Relaxed structures: Ba3Ru2O7

The amount of Cl in Ba3Ru2O7 was varied, by putting it in place of one O atom (site 2 of 3) in cells of 48, 24 and 12 atoms. In each cell the atoms and the lattice relaxed.

Ba3Ru2O7 (I4/mmm), spin-polarized, relaxed in r2SCAN:
{"group": "I4/mmm", "cell": {"a": 4.034, "c": 21.23}, "sites": [["Ba", "2a", 0, 0, 0], ["Ba", "4e", 0, 0, 0.1834], ["O", "2b", 0, 0, 0.5], ["O", "4e", 0, 0, 0.3112], ["O", "8g", 0, 0.5, 0.095], ["Ru", "4e", 0, 0, 0.4052]]}

Ba3Ru2O7 (I4/mmm), spin-polarized, relaxed in HSE06:
{"group": "I4/mmm", "cell": {"a": 4.004, "c": 21.175}, "sites": [["Ba", "2a", 0, 0, 0], ["Ba", "4e", 0, 0, 0.1833], ["O", "2b", 0, 0, 0.5], ["O", "4e", 0, 0, 0.312], ["O", "8g", 0, 0.5, 0.0947], ["Ru", "4e", 0, 0, 0.4058]]}

Cl substituting for O (site 2 of 3) in Ba3Ru2O7 (I4/mmm), 3.57% Cl, spin-polarized, relaxed in r2SCAN:
48
Lattice="0.0006 -8.114 -0.0015 8.114 -0.0006 0.0015 -2.0263 -2.0263 10.7563" pbc="T T T"
Ba 0.007 -8.108 0.016
Ba 4.052 -8.109 0.021
O 2.017 -6.097 0.03
O 6.099 -6.097 0.018
Ba 0.005 -4.063 0.021
O 2.018 -2.016 0.018
O 6.095 -2.02 0.06
O 2.021 -8.119 2.049
O 6.094 -8.109 2.05
O -0.005 -6.093 2.049
Ru 2.018 -6.097 2.029
O 4.064 -6.123 1.985
Ru 6.098 -6.098 2.029
O 1.991 -4.05 1.985
O 6.123 -4.066 1.994
O 0.006 -2.02 2.05
Ru 2.016 -2.016 2.029
O 4.049 -1.992 1.994
Ru 6.097 -2.018 2.057
Ba 4.05 -4.065 3.621
Ba 0.007 -8.108 3.894
Ba 4.051 -8.107 3.931
Ba 0.007 -4.063 3.931
O 2.026 -6.089 4.018
O 6.09 -6.092 4.023
O 2.023 -2.025 4.023
O 6.09 -2.025 4.017
Cl 4.06 -4.055 6.46
O 0.003 -8.111 6.717
O 4.059 -8.112 6.736
O 0.003 -4.056 6.736
Ba 1.935 -6.18 6.865
Ba 6.184 -6.179 6.87
Ba 1.935 -1.931 6.87
Ba 6.184 -1.931 6.874
O 4.056 -6.087 8.725
O 2.028 -4.059 8.725
O 6.091 -4.054 8.721
O 4.06 -2.024 8.721
Ru 0.001 -8.114 8.786
O 2.032 -8.109 8.757
Ru 4.062 -8.114 8.755
O 6.088 -8.113 8.752
O 0.006 -6.083 8.757
Ru 0 -4.053 8.755
O 0.002 -2.027 8.752
Ru 4.062 -4.053 8.876
Ba 2.025 -6.089 10.73

Cl substituting for O (site 2 of 3) in Ba3Ru2O7 (I4/mmm), 3.57% Cl, spin-polarized, relaxed in PBEsol (doubtful):
48
Lattice="-0.0002 -7.9519 -0.0005 7.9519 0.0002 0.0005 -1.9874 -1.9874 10.7761" pbc="T T T"
Ba 0.002 -7.949 0.015
Ba 3.974 -7.95 0.022
O 1.978 -5.973 0.016
O 5.974 -5.975 0.006
Ba 0.002 -3.978 0.022
O 1.976 -1.977 0.006
O 5.981 -1.97 0.022
O 3.976 -5.999 2
O 1.953 -3.976 2
O 5.997 -3.975 2.001
O 3.976 -1.955 2.001
O 1.981 -7.952 2.068
O 5.97 -7.952 2.073
O -0.001 -5.971 2.068
Ru 1.977 -5.975 2.056
Ru 5.974 -5.975 2.058
O -0.001 -1.982 2.073
Ru 1.976 -1.977 2.058
Ru 5.975 -1.977 2.085
Ba 3.972 -3.979 3.664
Ba 0.003 -7.949 3.928
Ba 3.973 -7.949 3.972
Ba 0.003 -3.979 3.972
O 1.985 -5.966 4.072
O 5.966 -5.965 4.078
O 1.987 -1.986 4.078
O 5.965 -1.987 4.084
Cl 3.975 -3.977 6.466
O 0.001 -7.95 6.708
O 3.975 -7.948 6.719
O 0.004 -3.977 6.719
Ba 1.892 -6.06 6.851
Ba 6.059 -6.059 6.854
Ba 1.893 -1.892 6.854
Ba 6.06 -1.892 6.854
Ru 3.977 -7.952 8.75
O 3.973 -5.969 8.722
Ru -0.001 -3.974 8.75
O 1.983 -3.979 8.722
O 5.971 -3.975 8.709
O 3.977 -1.981 8.709
Ru -0.001 -7.953 8.781
O 5.964 -7.952 8.755
O 1.989 -7.949 8.759
O 0.003 -5.963 8.759
Ru 3.978 -3.973 8.844
O 0 -1.988 8.755
Ba 1.987 -5.965 10.756

Cl substituting for O (site 2 of 3) in Ba3Ru2O7 (I4/mmm), 3.57% Cl, spin-polarized, relaxed in HSE06:
48
Lattice="-0.0071 -8.0842 -0.0026 8.0842 0.0071 0.0026 -2.0194 -2.0194 10.7551" pbc="T T T"
Ba 0.001 -8.076 0.006
Ba 4.015 -8.06 0.007
O 2.002 -6.075 0.048
Ba 0.017 -4.062 0.007
O 6.069 -2.008 0.095
O 6.058 -8.034 2.035
Ru 2.006 -6.071 2.049
O 4.041 -6.092 1.994
Ru 6.072 -6.072 2.042
O 6.096 -4.091 1.988
O 1.985 -4.036 1.994
O 0.043 -2.019 2.035
Ru 2.005 -2.005 2.042
O 3.986 -1.981 1.988
Ru 6.07 -2.007 2.027
O 2.003 -8.081 2.065
O -0.003 -6.074 2.065
Ba 4.027 -4.05 3.624
Ba 0.003 -8.074 3.885
Ba 4.022 -8.066 3.903
Ba 0.011 -4.056 3.903
O 6.065 -2.012 3.948
O 2.022 -6.055 3.991
O 6.068 -6.066 4.04
O 2.011 -2.009 4.04
Cl 4.043 -4.034 6.472
O -0.002 -8.079 6.723
O 4.037 -8.075 6.793
O 0.002 -4.04 6.793
Ba 1.941 -6.136 6.901
Ba 6.155 -6.148 6.897
Ba 1.929 -1.922 6.897
Ba 6.143 -1.934 6.908
O 1.989 -8.05 8.747
O 6.088 -8.105 8.738
O 0.027 -6.088 8.747
O 4.043 -6.053 8.736
O 2.024 -4.034 8.736
O 6.059 -4.038 8.729
O -0.028 -1.989 8.738
O 4.039 -2.018 8.729
Ru -0.006 -8.083 8.76
Ru 4.04 -8.079 8.75
Ru -0.002 -4.037 8.75
Ru 4.045 -4.033 8.855
O 4.051 -8.088 10.71
Ba 2.013 -6.064 10.724
O -0.011 -4.026 10.71

Cl substituting for O (site 2 of 3) in Ba3Ru2O7 (I4/mmm), 7.14% Cl, spin-polarized, relaxed in r2SCAN:
24
Lattice="4.0107 4.0107 0 4.0103 -4.0103 0 -2.0054 -2.0054 -12.795" pbc="T T T"
Ba 2.005 -2.005 -12.707
O 4.011 0 -12.731
Ba 2.005 2.005 -12.705
O 0 0 -12.602
O 2.002 -4.002 -10.665
O 0.008 -2.008 -10.665
O 4.002 -2.002 -10.665
O 2.008 -0.008 -10.665
Ru 4.011 0 -10.681
Ru 0 0 -10.633
Ba 2.005 -2.005 -8.755
O 0 0 -8.673
O 4.011 0 -8.735
Ba 2.005 2.005 -8.749
Cl 2.005 2.005 -5.536
O 2.005 -2.005 -4
Ba 0 0 -3.889
Ba 4.011 0 -3.885
O 4.032 -2.006 -2.072
O 2.005 0.021 -2.072
O 6.016 -0.021 -2.072
O 3.989 2.006 -2.072
Ru 2.005 -2.005 -2.009
Ru 2.005 2.005 -1.894

Cl substituting for O (site 2 of 3) in Ba3Ru2O7 (I4/mmm), 7.14% Cl, spin-polarized, relaxed in PBEsol (doubtful):
24
Lattice="3.9301 3.9301 0 3.9295 -3.9295 0 -1.965 -1.965 -12.8316" pbc="T T T"
O 3.93 0 -12.788
Ba 1.965 -1.965 -12.733
O 0 0 -12.687
Ba 1.965 1.965 -12.729
O 1.967 -3.924 -10.691
O 0.005 -1.963 -10.691
O 3.924 -1.967 -10.691
Ru 0 0 -10.658
O 1.963 -0.005 -10.691
Ru 3.93 0 -10.691
Ba 1.965 -1.965 -8.765
O 0 0 -8.679
O 3.93 0 -8.719
Ba 1.965 1.965 -8.744
Cl 1.965 1.965 -5.549
O 1.965 -1.965 -4.034
Ba 0 0 -3.914
Ba 3.93 0 -3.912
O 3.944 -1.965 -2.096
O 1.965 0.015 -2.096
O 5.895 -0.014 -2.096
O 3.915 1.965 -2.096
Ru 1.965 -1.965 -2.023
Ru 1.965 1.965 -1.873

Cl substituting for O (site 2 of 3) in Ba3Ru2O7 (I4/mmm), 7.14% Cl, spin-polarized, relaxed in HSE06:
24
Lattice="4.0068 4.0068 0 4.0189 -4.0189 0 -2.0034 -2.0034 -12.8424" pbc="T T T"
Ba 2.009 -2.009 -12.733
Ba 2.003 2.003 -12.717
O 0 0 -12.615
O 1.988 -3.989 -10.713
O 0.03 -2.031 -10.713
O 3.989 -1.988 -10.713
Ru 0 0 -10.668
O 2.031 -0.03 -10.713
Ru 4.013 -0.006 -10.696
Ba 2.009 -2.009 -8.835
O 0 0 -8.76
O 4.013 -0.006 -8.76
Ba 2.003 2.003 -8.816
Cl 2.003 2.003 -5.527
O 2.009 -2.009 -3.93
Ba 4.013 -0.006 -3.87
Ba 0 0 -3.835
O 4.048 -1.992 -2.093
O 2.027 0.029 -2.093
O 5.999 -0.041 -2.093
O 3.978 1.98 -2.093
Ru 2.009 -2.009 -2.011
Ru 2.003 2.003 -1.91
O 2.009 -2.009 -0.044

Cl substituting for O (site 2 of 3) in Ba3Ru2O7 (I4/mmm), 14.3% Cl, spin-polarized, relaxed in r2SCAN:
12
Lattice="0 -4.0598 0 -4.0598 0 0 2.0299 -2.0299 -12.5273" pbc="T T T"
O 0 -4.06 -12.358
Ba -2.03 -2.03 -12.361
O -2.03 -4.06 -10.378
O 0 -2.03 -10.378
Ru 0 -4.06 -10.342
Ba -2.03 -2.03 -8.485
O 0 -4.06 -8.436
Cl -2.03 -2.03 -5.209
Ba 0 -4.06 -3.769
O -2.03 -4.06 -2.092
O 0 -2.03 -2.092
Ru -2.03 -2.03 -1.79

Cl substituting for O (site 2 of 3) in Ba3Ru2O7 (I4/mmm), 14.3% Cl, spin-polarized, relaxed in PBEsol (doubtful):
12
Lattice="0 -3.9493 0 -3.9493 0 0 1.9747 -1.9747 -12.7458" pbc="T T T"
O 0 -3.949 -12.623
Ba -1.975 -1.975 -12.557
O -1.975 -3.949 -10.556
O 0 -1.975 -10.556
Ru 0 -3.949 -10.504
O 0 -3.949 -8.552
Ba -1.975 -1.975 -8.589
Cl -1.975 -1.975 -5.344
Ba 0 -3.949 -3.837
O -1.975 -3.949 -2.121
O 0 -1.975 -2.121
Ru -1.975 -1.975 -1.862

Cl substituting for O (site 2 of 3) in Ba3Ru2O7 (I4/mmm), 14.3% Cl, spin-polarized, relaxed in HSE06:
12
Lattice="0 -4.0651 0 -4.0651 0 0 2.0326 -2.0326 -12.3913" pbc="T T T"
O 0 -4.065 -12.227
Ba -2.033 -2.033 -12.217
O -2.033 -4.065 -10.256
O 0 -2.033 -10.256
Ru 0 -4.065 -10.233
O 0 -4.065 -8.366
Ba -2.033 -2.033 -8.427
Cl -2.033 -2.033 -5.079
Ba 0 -4.065 -3.72
O -2.033 -4.065 -2.071
O 0 -2.033 -2.071
Ru -2.033 -2.033 -1.819
